Relaxed structures: Fm-3m HfN(100) on P-3m1 ZrSe2(0001)

6 cells of HfN(100) on 5 of ZrSe2(0001), with [01-1] along [1-100]; the film is strained by +3.0% and −0.9% in the plane and −0.1% along its normal. The learned potential PET-MAD placed the film on the substrate, for up to three pairs of terminations. DFT then relaxed up to 6 Å on each side of the interface, with the rest of the substrate held and the rest of the film rigid, and the same atoms of each slab alone.

The interface (36 Hf, 36 N, 40 Se and 20 Zr atoms), relaxed in r2SCAN+rVV10:
132
Lattice="0 6.5747 0 -9.4897 -3.2873 0 0 0 50.4" pbc="T T F"
Se -7.59 -2.192 7.37
Se -9.488 1.095 7.37
Se -5.692 1.095 7.37
Se -1.897 1.095 7.37
Se -3.795 4.383 7.37
Zr -7.597 -0.009 8.933
Zr -3.801 -0.009 8.933
Zr -5.699 3.279 8.933
Zr -1.903 3.279 8.933
Zr -0.005 6.566 8.933
Se -5.695 -1.094 10.49
Se -7.593 2.193 10.49
Se -3.797 2.193 10.49
Se -0.002 2.193 10.49
Se -1.899 5.48 10.49
Se -7.592 -2.192 13.509
Se -5.694 1.096 13.509
Se -1.898 1.096 13.509
Se -3.796 4.383 13.509
Se 0 4.383 13.509
Zr -7.592 0 15.076
Zr -3.796 0 15.076
Zr 0 0 15.076
Zr -5.694 3.287 15.076
Zr -1.898 3.287 15.076
Se -5.694 -1.096 16.644
Se -7.592 2.192 16.644
Se -3.796 2.192 16.644
Se 0 2.192 16.644
Se -1.898 5.479 16.644
Se -7.592 -2.192 19.701
Se -5.694 1.096 19.701
Se -1.898 1.096 19.701
Se -3.796 4.383 19.701
Se 0 4.383 19.701
Zr -7.592 0 21.269
Zr -3.796 0 21.269
Zr 0 0 21.269
Zr -5.694 3.287 21.269
Zr -1.898 3.287 21.269
Se -5.694 -1.096 22.836
Se -7.592 2.192 22.836
Se -3.796 2.192 22.836
Se 0 2.192 22.836
Se -1.898 5.479 22.836
Se -7.582 -2.163 25.828
Se -9.485 1.091 25.838
Se -5.713 1.098 25.831
Se -1.902 1.124 25.828
Se -3.769 4.385 25.83
Zr -3.811 0.008 27.347
Zr -0.005 0.013 27.336
Zr -5.689 3.297 27.346
Zr -7.612 0.003 27.407
Zr -1.889 3.291 27.406
Se -5.66 -1.107 29.018
Se -7.61 2.215 28.989
Se -3.836 2.181 29.017
Se -1.885 5.502 28.99
Se -0.004 2.165 29.068
Hf -7.928 -1.079 31.692
Hf -4.769 -1.083 31.699
Hf -7.904 2.206 31.713
Hf -4.727 2.205 31.7
Hf -1.568 2.208 31.692
Hf -1.592 5.493 31.713
N -3.164 0.548 31.767
N -0.003 0.527 31.777
N -6.329 0.577 31.764
N -6.331 3.835 31.767
N -3.167 3.864 31.763
N -0.003 3.881 31.769
N -7.91 -1.081 33.832
N -1.585 2.207 33.833
N -4.747 -1.08 33.861
N -7.911 2.208 33.888
N -4.749 2.207 33.862
N -1.584 5.495 33.888
Hf -6.327 0.566 33.994
Hf -3.167 0.563 33.994
Hf -0.003 0.56 33.997
Hf -6.329 3.851 33.994
Hf -3.168 3.854 33.994
Hf -0.002 3.855 33.997
Hf -7.914 -1.079 36.157
Hf -4.755 -1.079 36.163
Hf -7.908 2.206 36.172
Hf -4.74 2.207 36.163
Hf -1.58 2.208 36.156
Hf -1.588 5.495 36.172
N -6.329 0.568 36.251
N -3.166 0.561 36.251
N -0.003 0.558 36.252
N -6.33 3.848 36.251
N -3.167 3.854 36.25
N -0.003 3.857 36.251
N -7.911 -1.079 38.44
N -4.748 -1.079 38.44
Hf -6.33 0.564 38.44
Hf -3.166 0.564 38.44
Hf -0.003 0.564 38.44
N -7.911 2.208 38.44
N -4.748 2.208 38.44
N -1.585 2.208 38.44
Hf -6.33 3.852 38.44
Hf -3.166 3.852 38.44
Hf -0.003 3.852 38.44
N -1.585 5.495 38.44
Hf -7.909 -1.081 40.683
Hf -4.745 -1.081 40.683
N -6.326 0.564 40.709
N -3.163 0.564 40.709
N 0.001 0.564 40.709
Hf -7.909 2.207 40.683
Hf -4.745 2.207 40.683
Hf -1.582 2.207 40.683
N -6.326 3.851 40.709
N -3.163 3.851 40.709
N 0.001 3.851 40.709
Hf -1.582 5.494 40.683
Hf -9.488 -2.724 42.836
Hf -9.488 0.564 42.836
Hf -6.325 0.564 42.836
Hf -3.161 0.564 42.836
Hf -6.325 3.851 42.836
Hf -3.161 3.851 42.836
N -7.905 -1.081 43.024
N -4.742 -1.081 43.024
N -7.905 2.207 43.024
N -4.742 2.207 43.024
N -1.578 2.207 43.024
N -1.578 5.494 43.024

The strained slab of Fm-3m HfN(100) alone (36 Hf and 36 N atoms), relaxed in r2SCAN+rVV10:
72
Lattice="0 6.5747 0 -9.4897 -3.2873 0 0 0 25.6" pbc="T T F"
N -6.33 0.573 7.134
N -3.167 0.573 7.134
N -0.004 0.572 7.134
N -6.33 3.86 7.134
N -3.167 3.86 7.134
N -0.004 3.861 7.134
Hf -7.912 -1.071 7.312
Hf -4.749 -1.071 7.312
Hf -7.912 2.216 7.312
Hf -4.748 2.216 7.312
Hf -1.585 2.216 7.312
Hf -1.585 5.504 7.312
N -7.912 -1.071 9.403
N -4.748 -1.071 9.403
N -7.912 2.217 9.403
N -4.749 2.217 9.403
N -1.586 2.217 9.403
N -1.585 5.504 9.403
Hf -6.33 0.573 9.479
Hf -3.167 0.574 9.479
Hf -0.004 0.574 9.479
Hf -6.33 3.861 9.479
Hf -3.167 3.86 9.479
Hf -0.004 3.859 9.479
Hf -7.912 -1.071 11.636
Hf -4.749 -1.071 11.636
Hf -7.912 2.217 11.637
Hf -4.749 2.217 11.636
Hf -1.586 2.217 11.636
Hf -1.586 5.504 11.637
N -6.331 0.573 11.732
N -3.168 0.573 11.732
N -0.004 0.573 11.732
N -6.331 3.861 11.732
N -3.167 3.861 11.732
N -0.004 3.861 11.732
N -7.912 -1.07 13.92
N -4.749 -1.07 13.92
Hf -6.331 0.573 13.92
Hf -3.168 0.573 13.92
Hf -0.004 0.573 13.92
N -7.912 2.217 13.92
N -4.749 2.217 13.92
N -1.586 2.217 13.92
Hf -6.331 3.861 13.92
Hf -3.168 3.861 13.92
Hf -0.004 3.861 13.92
N -1.586 5.504 13.92
Hf -7.91 -1.071 16.163
Hf -4.747 -1.071 16.163
N -6.327 0.573 16.189
N -3.164 0.573 16.189
N -0.001 0.573 16.189
Hf -7.91 2.216 16.163
Hf -4.747 2.216 16.163
Hf -1.583 2.216 16.163
N -6.327 3.86 16.189
N -3.164 3.86 16.189
N -0.001 3.86 16.189
Hf -1.583 5.503 16.163
Hf -6.326 0.573 18.316
Hf -3.163 0.573 18.316
Hf 0.001 0.573 18.316
Hf -6.326 3.86 18.316
Hf -3.163 3.86 18.316
Hf 0.001 3.86 18.316
N -7.906 -1.071 18.504
N -4.743 -1.071 18.504
N -7.906 2.216 18.504
N -4.743 2.216 18.504
N -1.579 2.216 18.504
N -1.579 5.503 18.504
